Relaxed structures from a DFT study of randomly placed Ge atoms on Si sites in CoSi2 (Fm-3m); 12.1 per 100 lattice sites, or 18% of the Si sites

They can include metastable forms, forms that only their symmetry keeps from distorting, and reference structures, such as a clean host or a free molecule. Many lattices were held, and may come from another functional. Learned potentials proposed many of the starting structures, and made any amorphous part.

A periodic cell (69 Co, 25 Ge and 113 Si atoms), relaxed in PBEsol with the lattice free:
207
Lattice="5.3478 -8.0608 8.0899 -10.6831 -8.0462 -2.6903 7.9902 -8.0265 -10.7309" pbc="T T T"
Si -1.349 -14.735 -12.086
Co 0.007 -16.051 -10.761
Co -2.699 -13.421 -10.76
Co 5.314 -10.709 -10.777
Co 2.633 -13.373 -10.727
Ge -1.345 -17.408 -9.395
Si 1.331 -17.412 -9.398
Si -4.018 -14.735 -9.387
Si -1.345 -14.729 -9.399
Si 1.325 -14.737 -9.42
Si 3.985 -14.738 -9.395
Ge -1.356 -12.054 -9.401
Si 3.961 -12.079 -9.386
Si 1.343 -12.049 -9.385
Ge 3.989 -9.367 -9.384
Si 6.682 -9.341 -9.385
Co -0.01 -18.768 -8.055
Co 2.658 -16.116 -8.089
Co -0.012 -13.392 -8.05
Co -2.687 -16.031 -8.046
Co -5.356 -13.407 -8.045
Co 5.325 -13.4 -8.043
Co -2.678 -10.722 -8
Co 2.641 -10.719 -8.023
Co 7.969 -10.695 -8.02
Co 5.339 -8.008 -8.018
Ge 1.317 -20.099 -6.683
Si -1.323 -17.417 -6.705
Si 1.337 -17.431 -6.706
Si 3.985 -17.444 -6.714
Ge 4.023 -14.761 -6.687
Si -4.031 -14.705 -6.701
Si -1.369 -14.735 -6.704
Ge 1.315 -14.73 -6.704
Si 6.688 -14.744 -6.701
Si -6.683 -12.074 -6.727
Si -4.018 -12.064 -6.71
Si -1.342 -12.056 -6.676
Si 6.653 -12.058 -6.675
Si 9.322 -12.084 -6.671
Si 1.32 -12.028 -6.719
Si 3.988 -12.028 -6.706
Si -4.006 -9.37 -6.673
Si -1.348 -9.37 -6.695
Si 1.32 -9.364 -6.696
Si 3.987 -9.367 -6.671
Si 6.624 -9.365 -6.713
Si 3.989 -6.695 -6.682
Co -0.003 -16.085 -5.355
Co -2.68 -13.393 -5.37
Co 7.973 -13.393 -5.372
Co -5.33 -10.703 -5.388
Co -0.027 -10.687 -5.379
Co 5.304 -10.727 -5.367
Co -2.671 -8.036 -5.358
Co 2.653 -8.031 -5.36
Co 2.669 -18.772 -5.337
Co 5.38 -16.099 -5.344
Co 2.688 -13.377 -5.331
Si -4.013 -14.74 -4.058
Ge -6.695 -12.063 -4.05
Si -3.993 -12.049 -4.055
Si 1.339 -20.12 -3.965
Si 3.998 -20.141 -4.018
Si 6.664 -20.121 -3.996
Ge -1.333 -17.453 -4.004
Si 9.318 -17.458 -4.02
Si 1.326 -17.433 -4.017
Ge 4.017 -17.431 -3.988
Si 6.695 -17.439 -3.994
Si 1.333 -14.771 -3.977
Si 6.639 -14.758 -3.999
Ge 12.024 -14.776 -4.001
Si -1.341 -14.705 -4.048
Si 3.992 -14.724 -3.977
Ge 9.29 -14.74 -3.985
Si -1.36 -12.054 -4.027
Si 4.03 -12.056 -4.014
Si 6.647 -12.094 -4.03
Ge 1.326 -12.035 -4.014
Si 9.315 -12.05 -4.015
Si -9.349 -9.386 -4.037
Si -6.68 -9.353 -4.039
Si -4.006 -9.38 -4.031
Si -1.339 -9.362 -4.026
Si 3.959 -9.364 -4.015
Ge 6.666 -9.374 -4.015
Si 1.322 -9.346 -4.019
Si -4.006 -6.702 -4.05
Si -1.34 -6.71 -4.018
Si 1.311 -6.703 -4.026
Si 3.99 -6.701 -4.026
Si 1.323 -4.033 -4.021
Co -2.677 -16.082 -2.714
Co -5.376 -13.424 -2.715
Co -0.003 -13.394 -2.67
Co 5.336 -13.448 -2.669
Co 8.016 -10.753 -2.685
Co -8.012 -10.682 -2.694
Co -2.652 -10.687 -2.707
Co 2.66 -10.668 -2.661
Co -10.662 -8.058 -2.677
Co -5.357 -8.059 -2.711
Co -0.009 -8.041 -2.68
Co 5.301 -8.014 -2.667
Co 2.636 -5.39 -2.707
Co -2.66 -5.347 -2.702
Co -0.003 -18.825 -2.636
Co 5.377 -18.78 -2.646
Co 2.67 -16.057 -2.643
Co 7.951 -16.093 -2.63
Co 10.653 -13.398 -2.59
Si -1.314 -12.016 -1.355
Si -9.34 -9.355 -1.367
Si -6.669 -9.382 -1.351
Si -6.697 -6.697 -1.362
Si -4.016 -4.001 -1.357
Si -1.335 -4.039 -1.371
Si 1.305 -4.033 -1.366
Si 1.306 -20.157 -1.292
Si -1.339 -17.467 -1.27
Ge 1.339 -17.442 -1.297
Si 4.025 -17.412 -1.266
Si 6.64 -17.439 -1.283
Ge -1.309 -14.758 -1.311
Si 4.011 -14.78 -1.283
Si 6.658 -14.774 -1.279
Si 12 -14.751 -1.276
Ge -4.041 -14.744 -1.325
Si 1.349 -14.72 -1.302
Si 9.328 -14.735 -1.257
Si -6.68 -12.062 -1.32
Si 1.315 -12.066 -1.286
Ge 3.957 -12.073 -1.313
Ge 6.69 -12.076 -1.292
Si 9.349 -12.098 -1.283
Ge -3.997 -12.044 -1.345
Si -4.01 -9.372 -1.346
Si -1.326 -9.38 -1.339
Si 1.32 -9.361 -1.33
Si 3.995 -9.354 -1.317
Si 6.618 -9.355 -1.326
Ge -4.002 -6.707 -1.348
Si -1.321 -6.711 -1.349
Si 1.337 -6.721 -1.346
Si 3.973 -6.722 -1.338
Co -5.356 -10.702 0.013
Co 0.021 -10.694 0.002
Co -2.648 -8.068 0.017
Co 2.654 -8.042 0.016
Co 0.001 -5.413 -0.032
Co 0.003 -16.099 0.089
Co 5.336 -16.091 0.067
Co -2.666 -13.404 0.068
Co 2.648 -13.441 0.069
Co 8.011 -13.436 0.088
Co 5.298 -10.718 0.06
Si -6.665 -12.077 1.321
Si -3.985 -9.402 1.339
Si -1.328 -6.743 1.35
Ge -1.358 -4.025 1.329
Ge 1.355 -4.029 1.344
Si -1.334 -17.45 1.391
Si -3.991 -14.772 1.393
Si -1.338 -14.778 1.417
Si 1.338 -14.767 1.396
Si 3.995 -14.756 1.396
Si 6.666 -14.765 1.403
Ge -1.307 -12.064 1.377
Si 1.344 -12.077 1.373
Si 4 -12.091 1.414
Si 6.659 -12.108 1.426
Si 9.341 -12.091 1.398
Si -4.029 -12.045 1.383
Si -1.333 -9.365 1.358
Si 1.337 -9.394 1.363
Si 3.947 -9.385 1.353
Ge 6.682 -9.422 1.39
Si 1.321 -6.736 1.354
Si 3.972 -6.717 1.351
Co -2.67 -16.105 2.724
Co -5.295 -13.415 2.668
Co 0.023 -13.436 2.745
Co 5.328 -13.428 2.736
Co 2.635 -10.76 2.699
Co -2.671 -10.711 2.719
Co 0.002 -8.06 2.698
Co 5.314 -8.041 2.738
Co 2.685 -5.388 2.712
Co 8.027 -10.766 2.762
Si -3.959 -12.087 4.045
Si -1.319 -9.406 4.043
Si 1.29 -9.408 4.04
Si 1.338 -6.724 4.012
Si 3.999 -6.684 4.033
Si -3.973 -14.761 4.057
Si -1.325 -14.767 4.06
Si -1.336 -12.081 4.075
Si 1.34 -12.09 4.064
Si 3.999 -12.101 4.059
Ge 4 -9.423 4.06
Si 6.698 -9.398 4.099
Co -2.66 -13.429 5.391
Co -0.004 -10.757 5.388
Co 5.362 -10.763 5.424
Co 2.632 -8.08 5.373
Si 4.012 -9.427 6.764

A periodic cell (69 Co, 25 Ge and 113 Si atoms), relaxed in PBEsol with the lattice free:
207
Lattice="8.0514 8.0466 -5.3666 -10.7116 8.0337 -2.6675 -0.0106 8.0346 13.3825" pbc="T T T"
Si -1.312 14.745 -6.725
Si -3.996 14.751 -6.714
Co 0.039 10.773 -5.404
Co -2.632 13.437 -5.404
Si 4.038 6.708 -4.063
Si 6.717 9.345 -4.059
Ge -1.302 9.421 -4.056
Ge -3.985 12.093 -4.057
Si -3.97 14.776 -4.066
Ge -4.043 9.348 -4.016
Si 1.392 9.41 -4.04
Si 4.035 9.405 -4.024
Ge -6.728 12.004 -4.022
Si -1.289 12.105 -4.036
Si 1.354 12.072 -4.028
Si 3.992 12.053 -4.044
Si -1.306 14.738 -4.032
Si 1.354 14.731 -4.032
Co 2.677 5.33 -2.764
Co -5.39 8.001 -2.661
Co 0.062 8.097 -2.695
Co 5.384 8.074 -2.725
Co -8.057 10.649 -2.653
Co 2.687 10.738 -2.692
Co -5.395 13.405 -2.652
Co 0.025 13.409 -2.69
Co -2.618 16.077 -2.719
Co -2.629 10.73 -2.645
Si -1.346 3.97 -1.376
Si 1.321 3.964 -1.356
Ge -1.363 6.703 -1.352
Ge 4.041 6.742 -1.364
Si 4.02 9.42 -1.361
Si 6.699 9.383 -1.372
Ge -4.005 14.745 -1.35
Si -1.319 17.419 -1.362
Si -4.027 4.014 -1.33
Si -6.71 6.681 -1.338
Si -4.064 6.676 -1.341
Ge 1.361 6.696 -1.346
Si -9.379 9.339 -1.331
Si -6.702 9.347 -1.334
Si -4.042 9.35 -1.323
Si -1.317 9.413 -1.33
Si 1.359 9.435 -1.342
Si -6.733 12.032 -1.308
Ge -4.02 12.023 -1.293
Si -1.281 12.075 -1.341
Si 1.361 12.071 -1.35
Si 4.001 12.06 -1.331
Si -1.289 14.731 -1.348
Si 1.359 14.705 -1.341
Ge -4.007 17.437 -1.332
Co -2.701 2.653 -0.029
Co -5.371 5.348 -0.006
Co 0.047 5.299 -0.004
Co -8.031 8.012 -0.005
Co -2.749 8.056 -0.013
Co 2.683 8.099 0.027
Co -5.398 10.678 0.027
Co 5.332 10.731 -0.016
Co 0.044 10.756 -0.01
Co -8.019 13.403 -0.005
Co -2.605 13.377 0.025
Co 2.686 13.392 0.011
Co 0.027 16.039 0.002
Co -5.411 16.107 0.04
Co -2.666 18.804 0.02
Ge -1.353 3.975 1.348
Si 1.372 3.988 1.315
Si -4.063 6.684 1.334
Ge -1.341 6.69 1.343
Si -9.352 9.334 1.333
Si -6.713 9.35 1.32
Ge -1.337 9.415 1.336
Ge -9.375 12.04 1.337
Si -6.675 12.048 1.349
Si 1.363 12.062 1.345
Si 4.021 12.059 1.344
Si 6.689 12.067 1.343
Si -1.288 14.713 1.328
Si 1.358 14.728 1.341
Si 3.998 14.73 1.337
Ge -1.321 17.417 1.343
Si 1.387 17.431 1.337
Si -1.325 20.147 1.346
Si 1.371 6.711 1.358
Si 3.989 6.72 1.368
Si -4.061 9.369 1.356
Si 1.378 9.411 1.35
Si 3.992 9.405 1.352
Si -4.028 12.026 1.372
Si -1.316 12.074 1.358
Si -6.721 14.736 1.356
Ge -4.011 14.734 1.371
Si -4.042 17.46 1.384
Co 0.003 2.614 2.673
Co -2.762 5.328 2.703
Co -5.351 8.004 2.667
Co 0.065 8.078 2.699
Co -8.024 10.71 2.684
Co -2.705 10.733 2.698
Co 2.694 10.739 2.695
Co -5.381 13.374 2.698
Co 0.039 13.374 2.676
Co 5.34 13.375 2.706
Co -2.693 16.107 2.716
Co 2.715 16.066 2.657
Co 0.017 18.815 2.67
Co -2.676 21.443 2.679
Si -1.377 3.973 4.043
Si -4.065 6.689 4.035
Ge -1.35 6.7 4.025
Si 1.379 6.731 3.999
Ge -6.681 9.366 4.027
Si -4.008 9.381 4.015
Si -1.353 9.398 4.047
Si 1.361 9.402 4.025
Si 4.02 9.409 4.033
Si -1.338 12.03 4.015
Si -6.699 12.079 4.032
Si -4.029 12.052 4.021
Si 1.354 12.054 4.003
Si 4.031 12.057 4.026
Si 6.697 12.068 4.025
Si -6.669 14.738 4.022
Ge -1.331 14.728 4.015
Si 1.392 14.712 3.986
Si 4.038 14.745 4.01
Si 6.702 14.745 4.042
Si -6.68 17.421 4.023
Si -4.024 17.429 4.032
Ge 1.351 17.423 4.008
Si -1.356 17.472 4.039
Si -4.007 20.116 4.011
Si -1.335 20.112 4.006
Si -9.358 12.019 4.062
Si -4.045 14.727 4.05
Co 2.708 8.075 5.345
Co -0.015 10.698 5.338
Co 2.736 13.405 5.328
Co 5.367 16.086 5.341
Co -2.677 18.788 5.346
Co 2.711 18.785 5.345
Co 0.006 21.442 5.326
Co -0.005 5.313 5.369
Co -2.735 8.072 5.366
Co -5.338 10.74 5.376
Co 5.362 10.739 5.372
Co -8.01 13.386 5.386
Co -2.701 13.363 5.36
Co -5.359 16.074 5.351
Co -0.012 16.109 5.373
Si -4.017 17.424 6.635
Ge -1.381 6.704 6.738
Ge 1.363 6.704 6.697
Si -4.028 9.384 6.703
Si -1.347 9.408 6.7
Si 1.337 9.37 6.697
Si -1.377 12.043 6.686
Ge 1.359 12.027 6.682
Si -6.69 12.057 6.697
Si -4.023 12.056 6.702
Si 4.053 12.063 6.698
Si -9.385 14.727 6.729
Si -6.691 14.74 6.693
Si -4.036 14.719 6.676
Si -1.369 14.723 6.673
Si 6.703 14.745 6.675
Ge 1.347 14.758 6.69
Si 4.061 14.755 6.678
Si -6.703 17.38 6.688
Si -1.345 17.441 6.655
Si 4.024 17.42 6.661
Si 1.363 17.47 6.706
Si -4.017 20.107 6.651
Si -1.329 20.119 6.664
Si 1.35 20.114 6.654
Co -2.69 10.711 8.029
Co 2.706 10.684 8.044
Co -0.018 13.349 8.038
Co -5.361 13.397 8.017
Co 5.373 13.421 8.013
Co -8.042 16.052 8.027
Co -2.709 16.063 7.951
Co 2.716 16.114 8.028
Co -5.375 18.73 7.952
Co -0.008 8.075 8.076
Si -4.034 12.043 9.347
Si 4.031 12.061 9.304
Ge -1.354 14.712 9.337
Si 1.371 14.746 9.341
Si -3.994 9.377 9.371
Si -1.357 9.372 9.371
Si 1.349 9.373 9.371
Si -1.35 12.006 9.368
Si 1.327 12.018 9.379
Si -6.691 12.093 9.368
Si -9.381 14.728 9.369
Si -6.71 14.717 9.358
Si -4.058 14.7 9.362
Si -6.735 17.365 9.359
Co -0.008 10.684 10.699
Co -2.733 13.344 10.7
Co -10.718 16.058 10.695
Si 1.323 9.344 12.029
Si -1.35 9.364 12.041

A periodic cell (69 Co, 25 Ge and 113 Si atoms), relaxed in PBEsol with the lattice free:
207
Lattice="10.7197 -2.6967 8.0231 2.6664 13.4026 -0.0088 -5.3697 2.6791 13.3793" pbc="T T T"
Co 0.005 0.003 0.003
Si 1.341 1.326 1.336
Si 1.31 3.995 1.302
Si 1.342 6.691 1.328
Si 1.345 9.405 1.32
Si 4.003 12.078 1.333
Co 2.678 -0.01 2.67
Co -0.015 2.643 2.651
Co 2.657 5.365 2.687
Co 5.347 8.041 2.718
Co 2.672 10.74 2.673
Si -1.332 1.341 4.022
Si 1.338 1.3 4
Si 3.991 1.318 4.007
Ge 1.339 3.988 4.013
Si 4.038 3.998 4.009
Si 1.362 6.725 4.015
Si 4.002 6.703 4.035
Si 6.7 6.704 4
Si 1.377 9.392 4.009
Si 4 9.385 4.011
Si 6.695 9.389 4.011
Si 1.337 12.075 3.981
Si 4.003 12.071 4.001
Si 6.677 12.055 3.994
Co 5.349 5.389 5.309
Co 8.063 8.026 5.315
Co 0.033 10.711 5.342
Co 5.319 10.743 5.317
Co 2.686 13.425 5.329
Co 5.33 -0.039 5.359
Co 2.676 2.613 5.359
Co 0.017 5.324 5.378
Co 2.671 8.046 5.35
Si 9.414 4.037 6.642
Si 6.692 6.705 6.64
Si 9.403 9.38 6.646
Si 6.707 -1.351 6.669
Si 1.334 1.327 6.704
Si 4.006 1.288 6.695
Si 6.655 1.286 6.719
Ge 9.369 1.31 6.68
Si -1.339 1.364 6.688
Si -1.352 3.978 6.699
Si 1.307 3.994 6.723
Ge 3.986 4.012 6.692
Ge 6.704 4 6.687
Ge -1.327 6.693 6.726
Si 1.366 6.698 6.691
Si 3.995 6.713 6.679
Si 9.38 6.714 6.669
Si 1.336 9.352 6.697
Si 3.975 9.393 6.676
Ge 6.684 9.382 6.651
Ge 1.365 12.077 6.696
Si 4.032 12.062 6.681
Si 6.669 12.082 6.678
Co 2.665 -0.01 8.035
Co 8.019 -0.043 8.036
Co 10.756 2.647 8.005
Co -0.009 2.663 8.035
Co 2.646 5.37 8.049
Co 8.059 5.384 7.99
Co 5.283 8.022 7.996
Co 10.746 8.037 7.991
Co 2.692 10.707 8.046
Co 8.045 10.78 7.99
Co 5.336 2.624 8.064
Co 0.021 8.054 8.055
Co -0.014 13.452 8.061
Si 9.378 -1.365 9.349
Si 1.327 4.005 9.343
Ge 9.372 3.995 9.325
Si 9.415 6.705 9.327
Ge 9.394 9.388 9.346
Si 6.699 -1.323 9.375
Si -1.342 1.35 9.378
Si 1.337 1.334 9.356
Si 4.006 1.315 9.372
Si 6.682 1.3 9.362
Si 9.373 1.281 9.382
Si -1.343 3.997 9.372
Si 3.994 4.008 9.385
Si 6.651 3.977 9.389
Si -1.348 6.693 9.392
Si 1.325 6.696 9.373
Si 3.971 6.696 9.364
Ge 6.679 6.675 9.356
Si -1.335 9.372 9.357
Si 1.344 9.377 9.364
Si 3.974 9.373 9.367
Ge 6.651 9.413 9.375
Si 12.084 9.381 9.357
Si -1.354 12.075 9.364
Si 1.327 12.065 9.353
Si 3.999 12.067 9.361
Si 6.675 12.089 9.353
Co 5.351 -0.017 10.703
Co 2.684 2.645 10.679
Co 7.994 2.614 10.688
Co -2.684 2.676 10.704
Co 5.315 5.342 10.714
Co -0.024 5.36 10.681
Co 10.784 5.369 10.67
Co -2.678 8.012 10.714
Co 2.668 8.036 10.697
Co 8.015 8.051 10.739
Co -0.012 10.684 10.66
Co 5.307 10.748 10.717
Co 10.734 10.742 10.712
Co 2.68 13.427 10.669
Si 1.331 1.311 12.033
Si 4.001 1.314 12.023
Si 6.69 1.301 12.033
Si 9.35 1.277 12.03
Si -1.347 1.364 12.034
Si -4.037 4.002 12.036
Si -1.371 4.008 12.034
Ge 1.331 4.007 12.029
Si 4.027 3.994 12.013
Si 6.658 3.997 12.006
Ge 9.378 3.976 12.031
Si -1.348 6.677 12.013
Si 1.332 6.715 12.02
Si 3.998 6.706 12.033
Ge 9.382 6.707 12.031
Si -1.351 9.348 12.003
Si 1.332 9.352 12.025
Si 3.999 9.374 12.027
Si 9.384 9.412 12.037
Ge -1.378 12.068 12.029
Ge 1.348 12.063 12.013
Si 4.017 12.065 12.037
Si 6.676 12.064 12.002
Si 9.364 12.061 12.022
Si -1.36 14.781 12.034
Si 6.637 6.703 12.061
Si 6.663 9.388 12.067
Co 5.352 2.611 13.333
Co 0.019 8.029 13.335
Co 8.018 10.73 13.33
Co 8.036 -0.023 13.37
Co -0.021 2.651 13.385
Co -2.709 5.316 13.353
Co 2.671 5.397 13.365
Co 7.982 5.385 13.375
Co 5.323 8.052 13.371
Co -2.735 10.729 13.362
Co 2.695 10.679 13.373
Co 5.318 13.414 13.352
Co -0.037 13.464 13.389
Si 1.324 1.325 14.709
Si 4.019 1.312 14.712
Si 6.693 1.289 14.711
Si -1.361 3.975 14.708
Si 1.302 4.001 14.709
Ge 3.975 3.999 14.698
Ge 6.68 3.987 14.726
Ge -1.36 6.669 14.698
Si 1.353 6.693 14.707
Si 4.005 6.731 14.712
Si 6.668 6.729 14.69
Si 9.377 6.689 14.745
Si 1.348 9.347 14.71
Ge -1.35 9.404 14.702
Si 3.999 9.378 14.718
Si 6.647 9.355 14.715
Ge 9.349 9.385 14.702
Si -1.388 12.097 14.741
Ge 1.314 12.056 14.728
Si 4 12.058 14.711
Ge 6.678 12.056 14.709
Si 9.391 12.08 14.713
Si 1.324 14.763 14.718
Co -0.012 5.338 16.044
Co 2.663 8.043 16.049
Co 5.373 0 16.078
Co 2.669 2.609 16.051
Co 8.033 2.606 16.095
Co 5.32 5.372 16.067
Co 8.023 8.038 16.054
Co 5.321 10.703 16.064
Co 2.678 13.416 16.061
Si 1.331 1.297 17.402
Si 4.013 1.316 17.39
Si 6.696 1.303 17.404
Ge 1.326 3.986 17.393
Si 4.039 3.988 17.389
Si 6.689 3.964 17.418
Si 1.32 6.721 17.351
Si 3.974 6.707 17.381
Ge 6.687 6.69 17.402
Si 4.005 9.37 17.379
Si 6.682 9.409 17.385
Si 4.007 12.059 17.376
Si 6.676 12.062 17.406
Si 9.361 12.061 17.389
Co 5.364 2.625 18.717
Co 2.68 5.362 18.699
Co 5.334 8.065 18.727
Co 8.011 10.743 18.701
Co 5.346 13.394 18.717
Si 6.658 9.381 20.046
Si 4.012 1.291 20.07
Si 6.719 3.981 20.056
Si 6.686 6.685 20.075
Si 6.692 12.06 20.053
